Relaxed structures: Pm-3m CuAu3(100) on I4/mmm Ba4As2O(001)

8 cells of CuAu3(100) on 5 of Ba4As2O(001), with [01-1] along [2-10]; the film is strained by +1.5% and +1.5% in the plane and −2.2% along its normal. The learned potential PET-MAD placed the film on the substrate, for up to three pairs of terminations. DFT then relaxed up to 6 Å on each side of the interface, with the rest of the substrate held and the rest of the film rigid, and the same atoms of each slab alone.

The interface (30 As, 72 Au, 60 Ba, 24 Cu and 15 O atoms), relaxed in r2SCAN+rVV10:
201
Lattice="5.1361 10.2722 0 -10.2722 5.1361 0 0 0 50.4" pbc="T T F"
Ba 0.001 0.014 7.496
Ba -5.135 5.15 7.496
Ba 0.001 5.15 7.496
Ba -5.135 10.286 7.496
Ba 0.001 10.286 7.496
As -2.571 2.566 8.229
As -7.707 7.702 8.229
As -2.571 7.702 8.229
As 2.565 7.702 8.229
As -2.571 12.838 8.229
O 0.003 0.004 10.06
O -5.133 5.14 10.06
O 0.003 5.14 10.06
O -5.133 10.276 10.06
O 0.003 10.276 10.06
Ba -5.139 2.574 10.476
Ba -0.003 2.574 10.476
Ba -7.707 5.139 10.472
Ba -2.571 5.139 10.472
Ba 2.565 5.139 10.472
Ba -5.139 7.71 10.476
Ba -0.003 7.71 10.476
Ba -2.571 10.275 10.472
Ba 2.565 10.275 10.472
Ba -5.139 12.846 10.476
As -2.568 2.568 12.966
As -7.704 7.704 12.966
As -2.568 7.704 12.966
As 2.568 7.704 12.966
As -2.568 12.84 12.966
Ba 0 0 13.644
Ba -5.136 5.136 13.644
Ba 0 5.136 13.644
Ba -5.136 10.272 13.644
Ba 0 10.272 13.644
Ba -2.568 2.568 16.226
Ba -7.704 7.704 16.226
Ba -2.568 7.704 16.226
Ba 2.568 7.704 16.226
Ba -2.568 12.84 16.226
As 0 0 16.904
As -5.136 5.136 16.904
As 0 5.136 16.904
As -5.136 10.272 16.904
As 0 10.272 16.904
Ba -5.136 2.568 19.246
O -2.568 2.568 19.246
Ba 0 2.568 19.246
Ba -7.704 5.136 19.246
Ba -2.568 5.136 19.246
Ba 2.568 5.136 19.246
O -7.704 7.704 19.246
Ba -5.136 7.704 19.246
O -2.568 7.704 19.246
Ba 0 7.704 19.246
O 2.568 7.704 19.246
Ba -2.568 10.272 19.246
Ba 2.568 10.272 19.246
Ba -5.136 12.84 19.246
O -2.568 12.84 19.246
As 0 0 21.587
As -5.136 5.136 21.587
As 0 5.136 21.587
As -5.136 10.272 21.587
As 0 10.272 21.587
Ba -2.568 2.568 22.265
Ba -7.704 7.704 22.265
Ba -2.568 7.704 22.265
Ba 2.568 7.704 22.265
Ba -2.568 12.84 22.265
Ba 0 0 24.847
Ba -5.136 5.136 24.847
Ba 0 5.136 24.847
Ba -5.136 10.272 24.847
Ba 0 10.272 24.847
As -2.568 2.568 25.526
As -7.704 7.704 25.526
As -2.568 7.704 25.526
As 2.568 7.704 25.526
As -2.568 12.84 25.526
O -5.126 5.126 27.365
O 0.022 5.117 27.505
O -0.014 0.009 27.591
Ba -2.624 10.293 27.665
Ba -5.141 2.627 27.81
Ba -7.704 5.095 27.751
Ba -2.567 5.125 27.766
Ba -5.172 7.625 27.765
Ba 0.01 7.68 27.779
O -0.058 10.273 27.754
Ba 2.565 10.356 27.78
Ba 0.041 2.575 27.929
Ba -5.194 12.853 27.976
O -5.205 10.237 28.079
Ba 2.498 5.126 28.225
As -2.681 2.751 30.042
As -2.597 7.643 30.036
As -2.452 12.931 29.998
As -7.524 7.216 30.227
As 2.5 8.101 30.216
Ba -0.217 10.345 30.666
Ba -4.89 9.751 30.86
Ba -10.194 5.119 31.2
Ba -0.819 5.39 31.502
Ba -5.081 4.911 31.718
Cu -8.314 8.831 31.674
Au 2.655 6.143 31.792
Au -3.628 12.622 32.118
Cu -2.288 2.331 32.237
Au -2.729 7.682 32.592
Au 2.08 8.785 32.694
Au -7.605 6.678 32.869
Au -0.013 2.687 33.26
Au -2.602 10.369 33.276
Au 0.862 11.575 33.355
Cu -1.45 12.77 33.439
Cu -6.721 9.275 33.502
Cu -5.567 11.657 33.469
Cu 1.299 5.027 33.649
Cu -0.358 9.167 33.617
Cu 3.45 10.736 33.725
Au -3.367 5.883 34.732
Au -7.301 4.684 34.794
Au -5.816 7.165 34.931
Au -4.795 3.53 34.996
Au 0.488 7.164 34.983
Au 4.203 8.568 34.996
Au -3.569 12.436 35.026
Au -2.256 2.489 35.089
Au -0.818 4.778 35.077
Au -9.802 5.835 35.147
Au -4.711 9.718 35.078
Au -2.208 8.38 35.224
Au 1.634 9.726 35.308
Au -7.239 11.085 35.336
Au -8.44 8.282 35.354
Au -0.922 11.131 35.445
Au -5.346 5.323 37.013
Cu 3.636 10.452 37.042
Cu -1.544 13.142 37.039
Au -0.276 2.698 37.086
Cu -2.854 4.129 37.058
Cu 1.047 5.244 37.081
Cu -7.871 6.42 37.117
Au -1.508 6.539 37.088
Cu -4.087 7.765 37.053
Au 2.352 7.852 37.138
Au -6.545 9.065 37.118
Cu -0.276 9.097 37.136
Au -2.892 10.41 37.109
Cu -5.316 11.752 37.098
Au 1.145 11.789 37.102
Au -4.05 14.244 37.065
Au -2.142 2.067 39.039
Au -4.709 3.35 39.038
Au -7.278 4.636 39.039
Au -0.857 4.634 39.038
Au -9.845 5.918 39.038
Au -3.426 5.92 39.039
Au -5.993 7.202 39.038
Au 0.426 7.203 39.039
Au -8.562 8.488 39.039
Au -2.141 8.486 39.038
Au -4.71 9.771 39.039
Au 1.711 9.77 39.038
Au -7.277 11.054 39.038
Au -0.858 11.056 39.039
Au -3.425 12.338 39.038
Au -5.994 13.624 39.039
Au -0.215 2.706 40.982
Cu -2.781 3.994 41.03
Au -5.351 5.274 40.982
Cu 1.071 5.278 41.03
Cu -7.917 6.562 41.03
Au -1.499 6.558 40.982
Cu -4.065 7.846 41.03
Au 2.353 7.842 40.982
Au -6.635 9.126 40.982
Cu -0.213 9.13 41.03
Au -2.783 10.41 40.982
Cu 3.639 10.414 41.03
Cu -5.349 11.698 41.03
Au 1.069 11.694 40.982
Cu -1.497 12.982 41.03
Au -4.067 14.262 40.982
Au -2.139 2.065 42.911
Au -4.705 3.348 42.913
Au -7.275 4.633 42.911
Au -0.853 4.632 42.913
Au -9.841 5.916 42.913
Au -3.423 5.917 42.911
Au -5.989 7.2 42.913
Au 0.429 7.201 42.911
Au -8.559 8.485 42.911
Au -2.137 8.484 42.913
Au -4.707 9.769 42.911
Au 1.715 9.768 42.913
Au -7.273 11.052 42.913
Au -0.855 11.053 42.911
Au -3.421 12.336 42.913
Au -5.991 13.621 42.911

The strained slab of Pm-3m CuAu3(100) alone (72 Au and 24 Cu atoms), relaxed in r2SCAN+rVV10:
96
Lattice="5.1361 10.2722 0 -10.2722 5.1361 0 0 0 24" pbc="T T F"
Cu 1.744 3.499 6.513
Au -7.329 10.912 6.56
Au -0.363 2.656 7.704
Au -8.057 6.464 7.714
Au -4.189 7.99 7.718
Au 2.196 8.148 7.654
Au -2.783 10.412 7.767
Au 1.05 11.613 7.775
Au -4.139 14.148 7.75
Cu -5.273 11.692 7.928
Cu -2.755 3.698 7.982
Cu 0.925 5.184 8.012
Cu -6.627 8.931 7.993
Cu -0.236 9.269 8.007
Cu 3.559 10.428 7.972
Cu -1.651 12.792 8.006
Au -3.479 5.848 9.458
Au -4.787 3.379 9.575
Au 0.326 7.154 9.611
Au -2.17 8.375 9.649
Au -7.287 4.569 9.663
Au -0.97 4.647 9.668
Au 2.918 5.879 9.672
Au -6.019 7.074 9.683
Au 4.188 8.419 9.707
Au 0.35 0.708 9.774
Au -2.186 2.002 9.816
Au 1.657 3.312 9.764
Au 1.639 9.729 9.843
Au -4.814 9.758 9.773
Au -0.916 11.041 9.808
Au -3.505 12.29 9.802
Cu -2.86 3.986 11.62
Au -5.366 5.212 11.628
Cu 0.974 5.244 11.61
Cu -7.952 6.483 11.639
Au -1.6 6.509 11.633
Cu -4.117 7.754 11.623
Au -0.263 2.682 11.685
Au 2.281 7.756 11.676
Cu -0.31 9.047 11.656
Au -6.696 9.052 11.671
Au -2.847 10.317 11.682
Cu 3.586 10.35 11.684
Cu -5.43 11.649 11.661
Au 0.996 11.696 11.698
Cu -1.551 12.967 11.664
Au -4.125 14.219 11.691
Au -2.204 2.012 13.614
Au -4.771 3.295 13.612
Au 1.649 3.296 13.614
Au -7.34 4.58 13.614
Au -0.919 4.579 13.612
Au -9.907 5.863 13.612
Au -3.487 5.864 13.614
Au -6.055 7.147 13.612
Au 0.365 7.148 13.614
Au -2.203 8.431 13.612
Au 4.217 8.432 13.614
Au -4.772 9.716 13.614
Au 1.649 9.715 13.612
Au -7.339 10.999 13.612
Au -0.92 11 13.614
Au -3.487 12.283 13.612
Au -0.277 2.65 15.556
Cu -2.843 3.938 15.605
Au -5.413 5.218 15.556
Cu 1.009 5.222 15.605
Cu -7.979 6.506 15.605
Au -1.561 6.502 15.556
Cu -4.127 7.79 15.605
Au 2.291 7.786 15.556
Au -6.697 9.07 15.556
Cu -0.275 9.074 15.605
Au -2.845 10.354 15.556
Cu 3.577 10.358 15.605
Cu -5.411 11.643 15.605
Au 1.007 11.638 15.556
Cu -1.559 12.926 15.605
Au -4.129 14.206 15.556
Au -2.201 2.009 17.486
Au -4.767 3.293 17.488
Au -7.337 4.577 17.486
Au -0.915 4.577 17.488
Au -9.903 5.861 17.488
Au -3.485 5.861 17.486
Au -6.051 7.145 17.488
Au 0.367 7.145 17.486
Au -8.621 8.429 17.486
Au -2.199 8.429 17.488
Au -4.769 9.713 17.486
Au 1.653 9.713 17.488
Au -7.335 10.997 17.488
Au -0.917 10.997 17.486
Au -3.483 12.281 17.488
Au -6.053 13.565 17.486

The interface (30 As, 72 Au, 60 Ba, 24 Cu and 15 O atoms), relaxed in r2SCAN+rVV10:
201
Lattice="5.1361 10.2722 0 -10.2722 5.1361 0 0 0 50.4" pbc="T T F"
Ba 0.001 0.014 7.322
Ba -5.135 5.15 7.322
Ba 0.001 5.15 7.322
Ba -5.135 10.286 7.322
Ba 0.001 10.286 7.322
As -2.571 2.566 8.055
As -7.707 7.702 8.055
As -2.571 7.702 8.055
As 2.565 7.702 8.055
As -2.571 12.838 8.055
O 0.003 0.004 9.886
O -5.133 5.14 9.886
O 0.003 5.14 9.886
O -5.133 10.276 9.886
O 0.003 10.276 9.886
Ba -5.139 2.574 10.302
Ba -0.003 2.574 10.302
Ba -7.707 5.139 10.298
Ba -2.571 5.139 10.298
Ba 2.565 5.139 10.298
Ba -5.139 7.71 10.302
Ba -0.003 7.71 10.302
Ba -2.571 10.275 10.298
Ba 2.565 10.275 10.298
Ba -5.139 12.846 10.302
As -2.568 2.568 12.792
As -7.704 7.704 12.792
As -2.568 7.704 12.792
As 2.568 7.704 12.792
As -2.568 12.84 12.792
Ba 0 0 13.47
Ba -5.136 5.136 13.47
Ba 0 5.136 13.47
Ba -5.136 10.272 13.47
Ba 0 10.272 13.47
Ba -2.568 2.568 16.052
Ba -7.704 7.704 16.052
Ba -2.568 7.704 16.052
Ba 2.568 7.704 16.052
Ba -2.568 12.84 16.052
As 0 0 16.731
As -5.136 5.136 16.731
As 0 5.136 16.731
As -5.136 10.272 16.731
As 0 10.272 16.731
Ba -5.136 2.568 19.072
O -2.568 2.568 19.072
Ba 0 2.568 19.072
Ba -7.704 5.136 19.072
Ba -2.568 5.136 19.072
Ba 2.568 5.136 19.072
O -7.704 7.704 19.072
Ba -5.136 7.704 19.072
O -2.568 7.704 19.072
Ba 0 7.704 19.072
O 2.568 7.704 19.072
Ba -2.568 10.272 19.072
Ba 2.568 10.272 19.072
Ba -5.136 12.84 19.072
O -2.568 12.84 19.072
As 0 0 21.413
As -5.136 5.136 21.413
As 0 5.136 21.413
As -5.136 10.272 21.413
As 0 10.272 21.413
Ba -2.568 2.568 22.092
Ba -7.704 7.704 22.092
Ba -2.568 7.704 22.092
Ba 2.568 7.704 22.092
Ba -2.568 12.84 22.092
Ba 0 0 24.673
Ba -5.136 5.136 24.673
Ba 0 5.136 24.673
Ba -5.136 10.272 24.673
Ba 0 10.272 24.673
As -2.568 2.568 25.352
As -7.704 7.704 25.352
As -2.568 7.704 25.352
As 2.568 7.704 25.352
As -2.568 12.84 25.352
O -5.09 5.107 27.34
O -0.051 5.125 27.319
O 0.057 10.277 27.317
O 5.107 10.26 27.391
O -5.152 10.262 27.462
Ba -2.538 10.309 27.48
Ba -0.096 2.57 27.562
Ba -7.694 5.09 27.577
Ba 2.533 5.097 27.613
Ba 0.006 7.682 27.609
Ba -5.157 12.83 27.595
Ba -5.106 2.568 27.747
Ba 2.55 10.244 27.742
Ba -5.205 7.676 27.766
Ba -2.581 5.223 27.897
As -8.091 7.528 29.72
As -2.56 8.155 29.714
As 2.602 7.598 30.014
As -2.576 12.896 29.989
As -2.887 2.34 30.551
Ba -4.817 10.538 30.721
Ba -5.092 15.248 30.919
Ba -0.022 9.813 31.133
Au -2.515 6.396 31.324
Ba 0.668 4.929 31.351
Au -6.451 7.777 31.446
Ba -5.481 4.701 31.468
Au -2.317 3.958 32.522
Au 2.766 7.548 32.535
Au -2.205 12.425 32.49
Au 0.84 12.287 33.001
Au -4.33 7.67 33.126
Au 2.797 10.276 33.212
Au -0.293 2.199 33.299
Au -7.98 6.406 33.36
Au -2.642 9.869 33.406
Au -6.801 9.54 33.454
Au -4.984 11.661 33.662
Au -4.013 14.228 33.787
Au -1.614 6.291 33.901
Au 0.108 8.42 34.054
Au 1.114 5.932 34.318
Au -3.994 5.332 34.64
Au -6.659 4.407 34.736
Au -0.635 10.959 34.944
Au 3.898 8.443 35.012
Au -2.252 1.968 35.168
Cu -0.832 4.245 35.219
Cu -6.011 7.045 35.178
Au -8.616 8.385 35.174
Cu -2.959 12.2 35.16
Au -4.667 9.44 35.286
Cu -4.658 2.986 35.406
Cu -9.869 5.878 35.351
Cu -2.17 8.313 35.405
Cu 1.716 9.749 35.501
Cu -6.976 10.998 35.541
Au -1.439 6.352 36.995
Au -3.99 14.136 36.985
Au -2.755 3.897 37.113
Au -5.326 5.12 37.141
Au 1.095 5.16 37.147
Au -7.865 6.368 37.089
Au -0.21 8.914 37.119
Au -2.681 10.269 37.117
Au -0.195 2.562 37.195
Au -3.995 7.589 37.16
Au 2.349 7.689 37.181
Au -6.602 8.927 37.193
Au 3.729 10.252 37.17
Au -5.144 11.622 37.158
Au -1.478 12.842 37.164
Au 1.094 11.526 37.257
Au -2.097 1.903 39.09
Cu -4.67 3.188 39.108
Au -7.233 4.471 39.09
Cu -0.818 4.473 39.108
Cu -9.806 5.757 39.108
Au -3.381 5.755 39.09
Cu -5.954 7.04 39.108
Au 0.471 7.039 39.09
Au -8.517 8.323 39.09
Cu -2.102 8.325 39.108
Au -4.665 9.607 39.09
Cu 1.75 9.609 39.108
Cu -7.238 10.893 39.108
Au -0.813 10.891 39.09
Cu -3.386 12.177 39.108
Au -5.949 13.459 39.09
Au -0.169 2.544 41.064
Au -2.736 3.828 41.065
Au -5.305 5.112 41.064
Au 1.116 5.112 41.065
Au -7.872 6.396 41.065
Au -1.453 6.396 41.064
Au -4.02 7.68 41.065
Au 2.399 7.68 41.064
Au -6.589 8.964 41.064
Au -0.168 8.964 41.065
Au -2.737 10.248 41.064
Au 3.684 10.248 41.065
Au -5.304 11.532 41.065
Au 1.115 11.532 41.064
Au -1.452 12.816 41.065
Au -4.021 14.1 41.064
Cu -4.659 3.187 42.837
Cu -0.807 4.471 42.837
Cu -9.795 5.755 42.837
Cu -5.943 7.039 42.837
Cu -2.091 8.323 42.837
Cu 1.761 9.607 42.837
Cu -7.227 10.891 42.837
Cu -3.375 12.175 42.837
Au -2.095 1.899 43.066
Au -7.231 4.467 43.066
Au -3.379 5.751 43.066
Au 0.473 7.035 43.066
Au -8.515 8.319 43.066
Au -4.663 9.603 43.066
Au -0.811 10.887 43.066
Au -5.947 13.455 43.066

The strained slab of Pm-3m CuAu3(100) alone (72 Au and 24 Cu atoms), relaxed in r2SCAN+rVV10:
96
Lattice="5.1361 10.2722 0 -10.2722 5.1361 0 0 0 23.04" pbc="T T F"
Au -0.196 2.522 6.63
Au -2.764 3.805 6.629
Au -5.332 5.09 6.63
Au 1.088 5.09 6.629
Au -7.9 6.373 6.629
Au -1.48 6.373 6.63
Au -4.048 7.657 6.629
Au 2.372 7.657 6.63
Au -6.616 8.942 6.63
Au -0.196 8.941 6.629
Au -2.764 10.226 6.63
Au 3.656 10.226 6.629
Au -5.332 11.51 6.629
Au 1.088 11.51 6.63
Au -1.48 12.794 6.629
Au -4.048 14.078 6.63
Au -2.123 1.88 8.546
Cu -4.691 3.165 8.512
Au -7.259 4.448 8.546
Cu -0.839 4.449 8.512
Cu -9.827 5.733 8.512
Au -3.407 5.732 8.546
Cu -5.975 7.017 8.512
Au 0.445 7.016 8.546
Au -8.543 8.3 8.546
Cu -2.123 8.301 8.512
Au -4.691 9.584 8.546
Cu 1.729 9.585 8.512
Cu -7.259 10.869 8.512
Au -0.839 10.868 8.546
Cu -3.407 12.153 8.512
Au -5.975 13.436 8.546
Au -0.197 2.523 10.494
Au -2.765 3.807 10.494
Au -5.333 5.091 10.494
Au 1.087 5.09 10.494
Au -7.902 6.375 10.494
Au -1.481 6.375 10.494
Au -4.049 7.659 10.494
Au 2.371 7.66 10.494
Au -6.617 8.944 10.494
Au -0.197 8.943 10.494
Au -2.765 10.228 10.494
Au 3.655 10.227 10.494
Au -5.333 11.511 10.494
Au 1.087 11.512 10.494
Au -1.481 12.795 10.494
Au -4.049 14.08 10.494
Au -2.122 1.881 12.441
Au -7.258 4.449 12.441
Au -3.406 5.733 12.441
Au 0.446 7.017 12.441
Au -8.542 8.301 12.441
Au -4.69 9.585 12.441
Au -0.838 10.869 12.441
Au -5.974 13.437 12.441
Cu -4.695 3.167 12.459
Cu -0.843 4.45 12.459
Cu -9.831 5.735 12.459
Cu -5.979 7.019 12.459
Cu -2.127 8.303 12.459
Cu 1.726 9.587 12.459
Cu -7.263 10.871 12.459
Cu -3.411 12.155 12.459
Au -0.194 2.522 14.415
Au -2.761 3.806 14.416
Au -5.33 5.09 14.415
Au 1.091 5.09 14.416
Au -7.897 6.374 14.416
Au -1.478 6.374 14.415
Au -4.045 7.658 14.416
Au 2.374 7.658 14.415
Au -6.614 8.942 14.415
Au -0.193 8.942 14.416
Au -2.762 10.226 14.415
Au 3.659 10.226 14.416
Au -5.329 11.51 14.416
Au 1.09 11.51 14.415
Au -1.477 12.794 14.416
Au -4.046 14.078 14.415
Cu -4.684 3.165 16.188
Cu -0.832 4.449 16.188
Cu -9.82 5.733 16.188
Cu -5.968 7.017 16.188
Cu -2.116 8.301 16.188
Cu 1.736 9.585 16.188
Cu -7.252 10.869 16.188
Cu -3.4 12.153 16.188
Au -2.119 1.877 16.417
Au -7.256 4.445 16.417
Au -3.404 5.729 16.417
Au 0.449 7.013 16.417
Au -8.54 8.297 16.417
Au -4.688 9.581 16.417
Au -0.836 10.865 16.417
Au -5.972 13.433 16.417
